Relaxed crystal structures

Mg3O2 (I4/mmm), relaxed in r2SCAN:
{"group": "I4/mmm", "cell": {"a": 2.989, "c": 13.07}, "sites": [["Mg", "2a", 0, 0, 0], ["Mg", "4e", 0, 0, 0.3309], ["O", "4e", 0, 0, 0.1698]]}

Mg3O2 (P-3m1), relaxed in r2SCAN:
{"group": "P-3m1", "cell": {"a": 3.008, "c": 7.414}, "sites": [["Mg", "1a", 0, 0, 0], ["O", "2d", "1/3", "2/3", 0.1622], ["Mg", "2d", "2/3", "1/3", 0.3302]]}

Mg3O2 (Immm), relaxed in r2SCAN:
{"group": "Immm", "cell": {"a": 3.01, "b": 9.034, "c": 4.285}, "sites": [["Mg", "2c", 0.5, 0.5, 0], ["Mg", "4h", 0, 0.3306, 0.5], ["O", "4g", 0, 0.3311, 0]]}

Mg3O2 (P3m1), relaxed in r2SCAN:
{"group": "P3m1", "cell": {"a": 3.247, "c": 8.328}, "sites": [["Mg", "1a", 0, 0, 0], ["O", "1b", "1/3", "2/3", 0.0724], ["Mg", "1b", "1/3", "2/3", 0.3113], ["O", "1a", 0, 0, 0.3819], ["Mg", "1a", 0, 0, 0.6228]]}

Mg3O2 (P-3m1), relaxed in r2SCAN:
{"group": "P-3m1", "cell": {"a": 3, "c": 120.273}, "sites": [["Mg", "1a", 0, 0, 0], ["Mg", "2d", "2/3", "1/3", 0.0201], ["Mg", "2d", "1/3", "2/3", 0.0402], ["Mg", "2c", 0, 0, 0.0604], ["Mg", "2d", "2/3", "1/3", 0.0805], ["Mg", "2d", "1/3", "2/3", 0.1006], ["Mg", "2c", 0, 0, 0.1207], ["Mg", "2d", "2/3", "1/3", 0.1408], ["Mg", "2d", "1/3", "2/3", 0.161], ["Mg", "2c", 0, 0, 0.1811], ["Mg", "2d", "2/3", "1/3", 0.2012], ["Mg", "2d", "1/3", "2/3", 0.2213], ["Mg", "2c", 0, 0, 0.2415], ["Mg", "2d", "2/3", "1/3", 0.2616], ["Mg", "2d", "1/3", "2/3", 0.2817], ["Mg", "2c", 0, 0, 0.3018], ["Mg", "2d", "2/3", "1/3", 0.3223], ["Mg", "2d", "1/3", "2/3", 0.3441], ["Mg", "2c", 0, 0, 0.3664], ["Mg", "2d", "1/3", "2/3", 0.3888], ["Mg", "2c", 0, 0, 0.4111], ["Mg", "2d", "1/3", "2/3", 0.4333], ["Mg", "2c", 0, 0, 0.4555], ["Mg", "2d", "1/3", "2/3", 0.4777], ["Mg", "1b", 0, 0, 0.5], ["O", "2d", "1/3", "2/3", 0.0101], ["O", "2c", 0, 0, 0.0302], ["O", "2d", "2/3", "1/3", 0.0503], ["O", "2d", "1/3", "2/3", 0.0704], ["O", "2c", 0, 0, 0.0905], ["O", "2d", "2/3", "1/3", 0.1107], ["O", "2d", "1/3", "2/3", 0.1308], ["O", "2c", 0, 0, 0.1509], ["O", "2d", "2/3", "1/3", 0.171], ["O", "2d", "1/3", "2/3", 0.1911], ["O", "2c", 0, 0, 0.2113], ["O", "2d", "2/3", "1/3", 0.2314], ["O", "2d", "1/3", "2/3", 0.2515], ["O", "2c", 0, 0, 0.2716], ["O", "2d", "2/3", "1/3", 0.2918], ["O", "2d", "1/3", "2/3", 0.3119]]}

Mg3O2 (P4/nmm), relaxed in r2SCAN:
{"group": "P4/nmm", "origin": 2, "cell": {"a": 2.994, "c": 105.206}, "sites": [["Mg", "2c", 0.25, 0.25, 0.01], ["Mg", "2c", 0.75, 0.75, 0.0299], ["Mg", "2c", 0.25, 0.25, 0.0498], ["Mg", "2c", 0.75, 0.75, 0.0697], ["Mg", "2c", 0.25, 0.25, 0.0896], ["Mg", "2c", 0.75, 0.75, 0.1095], ["Mg", "2c", 0.25, 0.25, 0.1294], ["Mg", "2c", 0.75, 0.75, 0.1493], ["Mg", "2c", 0.25, 0.25, 0.1692], ["Mg", "2c", 0.75, 0.75, 0.1891], ["Mg", "2c", 0.25, 0.25, 0.209], ["Mg", "2c", 0.75, 0.75, 0.2289], ["Mg", "2c", 0.25, 0.25, 0.2487], ["Mg", "2c", 0.75, 0.75, 0.2687], ["Mg", "2c", 0.25, 0.25, 0.2886], ["Mg", "2c", 0.75, 0.75, 0.3085], ["Mg", "2c", 0.25, 0.25, 0.3306], ["Mg", "2c", 0.75, 0.75, 0.353], ["Mg", "2c", 0.25, 0.25, 0.3757], ["Mg", "2c", 0.75, 0.75, 0.3984], ["Mg", "2c", 0.25, 0.25, 0.421], ["Mg", "2c", 0.75, 0.75, 0.4436], ["Mg", "2c", 0.25, 0.25, 0.4662], ["Mg", "2c", 0.75, 0.75, 0.4887], ["O", "2c", 0.75, 0.75, 0.01], ["O", "2c", 0.25, 0.25, 0.0299], ["O", "2c", 0.75, 0.75, 0.0498], ["O", "2c", 0.25, 0.25, 0.0697], ["O", "2c", 0.75, 0.75, 0.0896], ["O", "2c", 0.25, 0.25, 0.1095], ["O", "2c", 0.75, 0.75, 0.1294], ["O", "2c", 0.25, 0.25, 0.1493], ["O", "2c", 0.75, 0.75, 0.1692], ["O", "2c", 0.25, 0.25, 0.1891], ["O", "2c", 0.75, 0.75, 0.209], ["O", "2c", 0.25, 0.25, 0.2289], ["O", "2c", 0.75, 0.75, 0.2488], ["O", "2c", 0.25, 0.25, 0.2687], ["O", "2c", 0.75, 0.75, 0.2886], ["O", "2c", 0.25, 0.25, 0.3086]]}

Mg3O2 (P-3m1), relaxed in r2SCAN:
{"group": "P-3m1", "cell": {"a": 3.003, "c": 59.909}, "sites": [["Mg", "1a", 0, 0, 0], ["Mg", "1b", 0, 0, 0.5], ["Mg", "2c", 0, 0, 0.0891], ["Mg", "2c", 0, 0, 0.2577], ["Mg", "2c", 0, 0, 0.3789], ["Mg", "2d", "1/3", "2/3", 0.0446], ["Mg", "2d", "1/3", "2/3", 0.1764], ["Mg", "2d", "1/3", "2/3", 0.2981], ["Mg", "2d", "1/3", "2/3", 0.4192], ["Mg", "2d", "1/3", "2/3", 0.5404], ["Mg", "2d", "1/3", "2/3", 0.6615], ["Mg", "2d", "1/3", "2/3", 0.7827], ["Mg", "2d", "1/3", "2/3", 0.8669], ["O", "2c", 0, 0, 0.1972], ["O", "2c", 0, 0, 0.3183], ["O", "2c", 0, 0, 0.4394], ["O", "2d", "1/3", "2/3", 0.2375], ["O", "2d", "1/3", "2/3", 0.3587], ["O", "2d", "1/3", "2/3", 0.4798], ["O", "2d", "1/3", "2/3", 0.6009], ["O", "2d", "1/3", "2/3", 0.7221]]}
